Relaxed structures from a DFT study of SiO adsorbed on Rh(211)

They can include metastable forms and reference structures, such as a clean host or a free molecule. Learned potentials proposed many of the starting structures, and made any amorphous part.

A slab (ORh72Si), relaxed in rev-vdW-DF2 with the first 36 atoms held:
74
Lattice="10.4379 0 0 -2.0876 10.227 0 0 0 22.5" pbc="T T F"
Rh 9.394 0.852 6
Rh 7.307 2.557 6
Rh 5.219 4.261 6
Rh 3.131 5.966 6
Rh 1.044 7.67 6
Rh -1.044 9.375 6
Rh 3.479 0 6.778
Rh 1.392 1.704 6.778
Rh -0.696 3.409 6.778
Rh 7.654 5.114 6.778
Rh 5.567 6.818 6.778
Rh 3.479 8.523 6.778
Rh 5.915 0.852 7.556
Rh 3.827 2.557 7.556
Rh 1.74 4.261 7.556
Rh -0.348 5.966 7.556
Rh 8.002 7.67 7.556
Rh 5.915 9.375 7.556
Rh 0 0 8.334
Rh 8.35 1.704 8.334
Rh 6.263 3.409 8.334
Rh 4.175 5.114 8.334
Rh 2.088 6.818 8.334
Rh 0 8.523 8.334
Rh 2.436 0.852 9.112
Rh 0.348 2.557 9.112
Rh 8.698 4.261 9.112
Rh 6.611 5.966 9.112
Rh 4.523 7.67 9.112
Rh 2.436 9.375 9.112
Rh 6.959 0 9.89
Rh 4.871 1.704 9.89
Rh 2.783 3.409 9.89
Rh 0.696 5.114 9.89
Rh -1.392 6.818 9.89
Rh 6.959 8.523 9.89
Rh 3.13 5.945 10.626
Rh 1.035 7.659 10.64
Rh -1.064 9.369 10.626
Rh 9.378 0.841 10.653
Rh 7.297 2.545 10.655
Rh 5.211 4.243 10.653
Rh 1.374 1.682 11.396
Rh 9.721 3.385 11.403
Rh 7.635 5.088 11.403
Rh 5.548 6.796 11.396
Rh 3.454 8.502 11.415
Rh 1.377 10.199 11.415
Rh 5.891 0.823 12.198
Rh 3.826 2.553 12.177
Rh 1.737 4.263 12.182
Rh -0.354 5.958 12.186
Rh 8.005 7.668 12.182
Rh 5.911 9.373 12.177
Rh 10.431 0 13.024
Rh 8.343 1.704 13.036
Rh 6.264 3.402 13.036
Rh 4.177 5.107 13.024
Rh 2.116 6.797 12.984
Rh -0.026 8.546 12.984
Rh 2.421 0.868 13.698
Rh 0.334 2.534 13.693
Rh 8.691 4.253 13.712
Rh 6.592 5.948 13.693
Rh 4.541 7.659 13.698
Rh 2.426 9.363 13.824
Rh 4.839 1.693 14.422
Rh 2.748 3.377 14.417
Rh 6.934 8.482 14.417
Rh 4.866 10.194 14.422
Rh 0.688 5.083 14.457
Rh 9.018 6.804 14.457
Si 0.857 7.442 14.951
O 1.764 8.554 15.697

A slab (ORh72Si), relaxed in rev-vdW-DF2 with the first 36 atoms held:
74
Lattice="10.4379 0 0 -2.0876 10.227 0 0 0 22.5" pbc="T T F"
Rh 9.394 0.852 6
Rh 7.307 2.557 6
Rh 5.219 4.261 6
Rh 3.131 5.966 6
Rh 1.044 7.67 6
Rh -1.044 9.375 6
Rh 3.479 0 6.778
Rh 1.392 1.704 6.778
Rh -0.696 3.409 6.778
Rh 7.654 5.114 6.778
Rh 5.567 6.818 6.778
Rh 3.479 8.523 6.778
Rh 5.915 0.852 7.556
Rh 3.827 2.557 7.556
Rh 1.74 4.261 7.556
Rh -0.348 5.966 7.556
Rh 8.002 7.67 7.556
Rh 5.915 9.375 7.556
Rh 0 0 8.334
Rh 8.35 1.704 8.334
Rh 6.263 3.409 8.334
Rh 4.175 5.114 8.334
Rh 2.088 6.818 8.334
Rh 0 8.523 8.334
Rh 2.436 0.852 9.112
Rh 0.348 2.557 9.112
Rh 8.698 4.261 9.112
Rh 6.611 5.966 9.112
Rh 4.523 7.67 9.112
Rh 2.436 9.375 9.112
Rh 6.959 0 9.89
Rh 4.871 1.704 9.89
Rh 2.783 3.409 9.89
Rh 0.696 5.114 9.89
Rh -1.392 6.818 9.89
Rh 6.959 8.523 9.89
Rh 9.39 0.847 10.644
Rh 5.217 4.236 10.631
Rh 3.122 5.955 10.647
Rh 1.019 7.663 10.63
Rh 7.299 2.539 10.654
Rh -1.059 9.364 10.654
Rh 1.373 1.683 11.398
Rh 9.725 3.387 11.398
Rh 7.634 5.09 11.4
Rh 5.541 6.795 11.415
Rh 3.462 8.493 11.415
Rh 1.373 10.203 11.401
Rh 5.917 0.849 12.177
Rh 3.813 2.563 12.187
Rh 1.733 4.252 12.183
Rh -0.339 5.952 12.188
Rh 7.999 7.671 12.177
Rh 5.909 9.368 12.182
Rh 10.435 0.001 13.04
Rh 8.352 1.702 13.04
Rh 6.274 3.403 13.024
Rh 4.214 5.07 13.024
Rh 2.037 6.848 13.024
Rh -0.007 8.531 13.024
Rh 2.424 0.86 13.697
Rh 0.323 2.526 13.695
Rh 8.707 4.252 13.696
Rh 6.636 5.955 13.709
Rh 2.419 9.397 13.709
Rh 4.538 7.688 13.84
Rh 4.84 1.672 14.416
Rh 9.021 6.781 14.416
Rh 6.962 8.485 14.422
Rh 4.834 10.223 14.422
Rh 2.772 3.341 14.493
Rh 0.631 5.088 14.493
Si 3.228 6.087 14.882
O 2.375 5.038 15.827

A slab (ORh72Si), relaxed in rev-vdW-DF2 with the first 36 atoms held:
74
Lattice="10.4379 0 0 -2.0876 10.227 0 0 0 22.5" pbc="T T F"
Rh 9.394 0.852 6
Rh 7.307 2.557 6
Rh 5.219 4.261 6
Rh 3.131 5.966 6
Rh 1.044 7.67 6
Rh -1.044 9.375 6
Rh 3.479 0 6.778
Rh 1.392 1.704 6.778
Rh -0.696 3.409 6.778
Rh 7.654 5.114 6.778
Rh 5.567 6.818 6.778
Rh 3.479 8.523 6.778
Rh 5.915 0.852 7.556
Rh 3.827 2.557 7.556
Rh 1.74 4.261 7.556
Rh -0.348 5.966 7.556
Rh 8.002 7.67 7.556
Rh 5.915 9.375 7.556
Rh 0 0 8.334
Rh 8.35 1.704 8.334
Rh 6.263 3.409 8.334
Rh 4.175 5.114 8.334
Rh 2.088 6.818 8.334
Rh 0 8.523 8.334
Rh 2.436 0.852 9.112
Rh 0.348 2.557 9.112
Rh 8.698 4.261 9.112
Rh 6.611 5.966 9.112
Rh 4.523 7.67 9.112
Rh 2.436 9.375 9.112
Rh 6.959 0 9.89
Rh 4.871 1.704 9.89
Rh 2.783 3.409 9.89
Rh 0.696 5.114 9.89
Rh -1.392 6.818 9.89
Rh 6.959 8.523 9.89
Rh 9.401 0.829 10.625
Rh 7.282 2.559 10.625
Rh 5.205 4.252 10.655
Rh 3.127 5.962 10.652
Rh 1.041 7.665 10.652
Rh -1.05 9.36 10.655
Rh 1.361 1.689 11.419
Rh 9.723 3.386 11.413
Rh 7.646 5.081 11.42
Rh 5.551 6.796 11.405
Rh 3.461 8.5 11.399
Rh 1.373 10.207 11.405
Rh 5.905 0.845 12.185
Rh 3.818 2.557 12.177
Rh 1.729 4.265 12.177
Rh -0.342 5.956 12.178
Rh 8.004 7.662 12.177
Rh 5.91 9.364 12.185
Rh 8.312 1.658 12.889
Rh 6.238 3.42 13.026
Rh 4.167 5.12 13.038
Rh 0.008 8.516 13.038
Rh -2.073 10.205 13.026
Rh 2.087 6.817 13.058
Rh 2.435 0.835 13.703
Rh 6.593 5.962 13.703
Rh 4.52 7.694 13.713
Rh 2.459 9.377 13.713
Rh 0.356 2.516 13.808
Rh 8.657 4.262 13.808
Rh 4.826 1.687 14.419
Rh 2.759 3.369 14.417
Rh 0.681 5.095 14.428
Rh 9.011 6.787 14.417
Rh 6.95 8.476 14.419
Rh 6.993 0.042 14.505
Si 8.808 2.264 15.068
O 7.951 1.212 15.948
